Relaxed structures from a DFT study of Si on Ga's site next to interstitial O in InGaZnO4 (P2/m); Ga and Zn ordered in rows

They can include metastable forms, forms that only their symmetry keeps from distorting, and reference structures, such as a clean host or a free molecule. Many lattices were held, and may come from another functional. Learned potentials proposed many of the starting structures, and made any amorphous part.

A supercell with the defect (11 Ga, 12 In, 49 O, 1 Si and 12 Zn atoms, charge +1), relaxed in r2SCAN:
85
Lattice="1.6403 4.7527 -8.5799 1.5974 -6.6892 -8.6074 -9.9304 5.6838 -0.0275" pbc="T T T"
O -5.036 2.83 -16.869
O -1.731 0.854 -15.045
O -6.675 3.766 -14.964
Ga -5.048 2.8 -14.764
Zn -0.06 -0.026 -14.535
O -3.348 -0.024 -12.772
O -5.065 2.797 -12.813
O -6.665 5.655 -12.777
O 1.594 -2.853 -12.611
O -0.018 0.002 -12.596
O -1.689 2.863 -12.648
In -5.033 0.895 -11.676
In -3.424 3.731 -11.713
In 1.644 0.933 -11.576
In -1.703 0.953 -11.6
In -6.68 3.759 -11.639
In -0.038 -1.892 -11.541
O -0.085 -3.809 -10.619
O -1.736 -0.955 -10.589
O -3.417 1.857 -10.632
O -5.038 4.686 -10.621
O -6.638 7.562 -10.622
O -5.016 -0.991 -10.512
O 1.63 -0.957 -10.466
O -6.662 1.849 -10.524
O -0.027 1.949 -10.505
O -2.173 4.445 -9.972
Zn -0.087 -3.911 -8.656
Zn -3.383 1.868 -8.67
Ga -5.043 -1.018 -8.572
Zn -1.721 -0.988 -8.617
Ga -6.688 1.84 -8.58
Ga -0.077 1.926 -8.575
Zn -5.021 4.716 -8.645
Ga -3.329 7.529 -8.576
Zn -6.652 7.574 -8.64
Ga 1.601 -0.97 -8.531
O -3.419 -2.014 -8.374
O 1.543 0.932 -8.382
O -6.71 3.722 -8.371
O -0.016 -1.935 -8.266
O -8.29 0.906 -8.309
O -5.06 0.879 -8.349
O -1.682 0.973 -8.25
O -0.305 3.876 -8.348
Si -1.794 4.674 -8.271
O -1.762 6.365 -8.349
O -4.942 6.639 -8.273
O -3.261 3.814 -8.092
O -0.044 1.929 -6.5
O -8.35 4.705 -6.471
O -1.736 4.715 -6.457
O -0.02 -3.844 -6.381
O -5.063 -1.036 -6.44
O -6.718 1.827 -6.43
O -1.633 -0.945 -6.299
O -4.969 4.769 -6.311
O -6.578 7.604 -6.34
Ga -0.014 -1.946 -6.181
Ga -1.645 0.966 -6.166
O -3.304 1.908 -6.222
Zn -3.354 -1.952 -6.075
Ga -8.319 0.894 -6.14
Zn -5.016 0.899 -6.055
Ga -3.386 3.785 -6.052
Zn -8.304 6.643 -6.064
Ga -4.964 6.649 -6.105
Zn -6.666 3.764 -6.038
Zn -0.005 3.8 -5.937
O -1.548 1.004 -4.256
O 0.059 -1.98 -4.235
O -3.296 3.901 -4.162
O -6.567 3.778 -4.057
O -8.261 6.642 -4.089
O -4.94 0.908 -4.047
In -1.554 -0.99 -3.26
In -3.277 1.986 -3.222
In -8.242 4.72 -3.068
In -6.614 1.861 -3.037
In 0.008 1.897 -2.982
In -4.966 4.77 -2.995
O -2.709 0.318 -2.069
O 0.024 -0.066 -2.047
O -4.908 2.825 -1.927
Zn -0.074 -0.008 -0.081

A supercell with the defect (11 Ga, 12 In, 49 O, 1 Si and 12 Zn atoms, charge +1), relaxed in HSE06:
85
Lattice="1.6403 4.7527 -8.5799 1.5974 -6.6892 -8.6074 -9.9304 5.6838 -0.0275" pbc="T T T"
O -5.029 2.831 -16.873
O -1.741 0.855 -15.038
O -6.659 3.775 -14.952
Ga -5.04 2.804 -14.754
Zn -0.059 -0.019 -14.537
O -3.352 -0.024 -12.764
O -5.062 2.797 -12.804
O -6.666 5.656 -12.769
O 1.597 -2.851 -12.612
O -0.021 0.004 -12.591
O -1.688 2.866 -12.629
In -5.034 0.894 -11.673
In -3.427 3.729 -11.706
In -0.036 -1.892 -11.552
In 1.641 0.933 -11.579
In -1.703 0.951 -11.601
In -6.682 3.76 -11.642
O -0.08 -3.807 -10.634
O -1.735 -0.961 -10.607
O -3.415 1.854 -10.64
O -5.042 4.687 -10.632
O -6.642 7.561 -10.635
O -5.015 -0.993 -10.521
O 1.626 -0.958 -10.476
O -6.665 1.85 -10.535
O -0.027 1.942 -10.506
O -2.16 4.452 -9.974
Zn -0.079 -3.907 -8.666
Zn -3.381 1.864 -8.673
Zn -5.024 4.718 -8.652
Ga -5.047 -1.02 -8.583
Zn -1.723 -0.994 -8.629
Ga -6.69 1.839 -8.591
Ga -0.083 1.915 -8.578
Ga -3.34 7.529 -8.583
Zn -6.655 7.575 -8.648
Ga 1.595 -0.975 -8.54
O -3.428 -2.018 -8.383
O -5.07 0.873 -8.362
O 1.536 0.923 -8.386
O -6.718 3.717 -8.38
O -0.014 -1.932 -8.268
O -8.283 0.912 -8.313
O -1.679 0.967 -8.253
O -0.309 3.87 -8.346
Si -1.797 4.673 -8.269
O -1.769 6.367 -8.348
O -4.942 6.641 -8.28
O -3.261 3.817 -8.094
O -0.05 1.92 -6.496
O -8.354 4.7 -6.467
O -1.738 4.715 -6.461
O -0.007 -3.836 -6.368
O -5.065 -1.036 -6.435
O -6.718 1.825 -6.422
O -1.628 -0.944 -6.293
O -4.961 4.775 -6.301
O -6.57 7.611 -6.332
Ga -0.012 -1.941 -6.171
Ga -1.645 0.963 -6.156
O -3.297 1.911 -6.226
Zn -3.355 -1.95 -6.063
Ga -8.312 0.899 -6.129
Ga -3.383 3.785 -6.051
Zn -8.301 6.64 -6.06
Ga -4.963 6.651 -6.093
Zn -5.015 0.898 -6.044
Zn -6.665 3.764 -6.032
Zn 0.002 3.799 -5.944
O 0.049 -1.975 -4.224
O -1.556 1 -4.249
O -3.298 3.89 -4.163
O -8.258 6.642 -4.08
O -4.937 0.907 -4.03
O -6.571 3.778 -4.045
In -1.555 -0.989 -3.248
In -3.276 1.986 -3.213
In -8.243 4.721 -3.067
In -6.615 1.861 -3.037
In 0.008 1.899 -2.994
In -4.967 4.768 -3.001
O 0.025 -0.06 -2.059
O -2.724 0.311 -2.068
O -4.909 2.828 -1.931
Zn -0.065 -0.001 -0.09

A supercell with the defect (11 Ga, 12 In, 49 O, 1 Si and 12 Zn atoms, charge +1), relaxed in PBEsol:
85
Lattice="1.6403 4.7527 -8.5799 1.5974 -6.6892 -8.6074 -9.9304 5.6838 -0.0275" pbc="T T T"
O -5.036 2.828 -16.87
O -1.732 0.856 -15.045
O -6.674 3.766 -14.967
Ga -5.046 2.8 -14.762
Zn -0.061 -0.023 -14.537
O -3.349 -0.025 -12.77
O -5.065 2.796 -12.811
O -6.665 5.656 -12.775
O -1.691 2.863 -12.65
O 1.594 -2.854 -12.615
O -0.019 0.001 -12.599
In -5.034 0.894 -11.677
In -3.426 3.729 -11.712
In 1.643 0.933 -11.576
In -1.703 0.952 -11.604
In -6.681 3.759 -11.64
In -0.037 -1.893 -11.542
O -0.084 -3.81 -10.617
O -1.735 -0.956 -10.589
O -3.415 1.856 -10.63
O -5.038 4.687 -10.618
O -6.638 7.562 -10.62
O -5.018 -0.99 -10.514
O 1.629 -0.957 -10.468
O -6.662 1.85 -10.526
O -0.029 1.946 -10.508
O -2.167 4.446 -9.975
Zn -0.082 -3.908 -8.655
Zn -3.381 1.865 -8.671
Ga -5.044 -1.018 -8.575
Zn -1.722 -0.99 -8.62
Ga -6.687 1.841 -8.581
Ga -0.077 1.923 -8.577
Zn -5.023 4.717 -8.645
Ga -3.333 7.53 -8.579
Zn -6.652 7.575 -8.641
Ga 1.599 -0.971 -8.532
O -3.417 -2.012 -8.373
O 1.546 0.932 -8.379
O -6.709 3.724 -8.368
O -0.019 -1.935 -8.265
O -8.289 0.907 -8.306
O -5.058 0.881 -8.346
O -0.289 3.875 -8.345
Si -1.791 4.675 -8.27
O -1.756 6.379 -8.346
O -4.945 6.639 -8.27
O -1.683 0.969 -8.249
O -3.269 3.808 -8.095
O -0.043 1.927 -6.5
O -8.349 4.706 -6.47
O -1.735 4.715 -6.454
O -0.021 -3.844 -6.384
O -5.061 -1.035 -6.442
O -6.715 1.829 -6.429
O -1.638 -0.947 -6.299
O -4.973 4.767 -6.315
O -6.581 7.603 -6.342
Ga -0.016 -1.944 -6.178
Ga -1.646 0.965 -6.163
O -3.307 1.905 -6.223
Zn -3.356 -1.953 -6.075
Ga -8.317 0.895 -6.138
Zn -5.017 0.897 -6.055
Zn -8.305 6.642 -6.064
Ga -4.964 6.648 -6.104
Zn -6.668 3.764 -6.038
Ga -3.389 3.783 -6.049
Zn -0.002 3.797 -5.939
O -1.55 1.003 -4.254
O 0.06 -1.98 -4.232
O -3.296 3.902 -4.161
O -6.569 3.778 -4.059
O -8.263 6.642 -4.091
O -4.942 0.905 -4.049
In -1.555 -0.99 -3.261
In -3.277 1.985 -3.224
In -8.243 4.721 -3.067
In -6.615 1.861 -3.039
In 0.009 1.898 -2.983
In -4.967 4.769 -2.995
O -2.702 0.322 -2.059
O 0.023 -0.064 -2.045
O -4.91 2.824 -1.93
Zn -0.068 -0.005 -0.082

A supercell with the defect (11 Ga, 12 In, 49 O, 1 Si and 12 Zn atoms, charge +1), relaxed in RPBE:
85
Lattice="1.6403 4.7527 -8.5799 1.5974 -6.6892 -8.6074 -9.9304 5.6838 -0.0275" pbc="T T T"
O -5.042 2.83 -16.877
O -1.728 0.853 -15.043
O -6.682 3.764 -14.966
Ga -5.052 2.799 -14.765
Zn -0.061 -0.032 -14.53
O -3.343 -0.022 -12.771
O -5.071 2.796 -12.817
O -6.662 5.658 -12.775
O -1.689 2.865 -12.657
O 1.59 -2.856 -12.606
O -0.016 0.004 -12.593
In -5.033 0.895 -11.682
In -3.425 3.73 -11.725
In 1.646 0.936 -11.569
In -1.701 0.957 -11.599
In -6.68 3.76 -11.64
In -0.037 -1.889 -11.529
O -0.09 -3.81 -10.611
O -1.737 -0.948 -10.58
O -3.418 1.861 -10.631
O -5.033 4.685 -10.619
O -6.631 7.564 -10.617
O -5.018 -0.988 -10.514
O 1.635 -0.956 -10.464
O -6.655 1.851 -10.522
O -0.027 1.959 -10.512
O -2.17 4.442 -9.978
Zn -3.386 1.871 -8.672
Zn 1.554 4.737 -8.66
Zn -0.098 -3.919 -8.649
Ga -5.047 -1.02 -8.577
Zn -1.724 -0.989 -8.611
Ga -6.69 1.839 -8.58
Ga -0.078 1.929 -8.584
Zn -5.02 4.712 -8.646
Ga -3.329 7.526 -8.583
Zn -6.653 7.573 -8.638
Ga 1.598 -0.971 -8.531
O -3.419 -2.015 -8.379
O 1.543 0.934 -8.391
O -6.709 3.723 -8.368
O -0.02 -1.94 -8.275
O -8.292 0.903 -8.317
O -5.057 0.879 -8.344
O -1.685 0.972 -8.257
O -0.3 3.877 -8.345
Si -1.797 4.671 -8.273
O -1.759 6.368 -8.347
O -4.944 6.638 -8.279
O -3.268 3.808 -8.095
O -0.041 1.931 -6.502
O -8.352 4.71 -6.465
O -1.737 4.713 -6.452
O -0.025 -3.848 -6.385
O -5.063 -1.04 -6.435
O -6.719 1.827 -6.425
O -1.637 -0.946 -6.29
O -4.975 4.768 -6.312
O -6.582 7.6 -6.34
Ga -0.015 -1.948 -6.18
Ga -1.643 0.968 -6.167
O -3.307 1.907 -6.213
Zn -3.355 -1.956 -6.08
Ga -8.32 0.893 -6.136
Zn -5.017 0.896 -6.061
Zn -8.308 6.646 -6.062
Ga -4.962 6.649 -6.103
Zn -6.67 3.764 -6.04
Ga -3.391 3.786 -6.042
Zn -0.011 3.799 -5.93
O -1.54 1.009 -4.256
O 0.071 -1.987 -4.237
O -3.289 3.915 -4.157
O -4.937 0.908 -4.056
O -6.56 3.778 -4.062
O -8.266 6.644 -4.091
In -1.553 -0.986 -3.275
In -3.273 1.984 -3.234
In -8.239 4.72 -3.073
In -6.611 1.861 -3.038
In 0.01 1.897 -2.963
In -4.964 4.771 -2.99
O 0.025 -0.075 -2.045
O -2.684 0.33 -2.043
O -4.901 2.821 -1.933
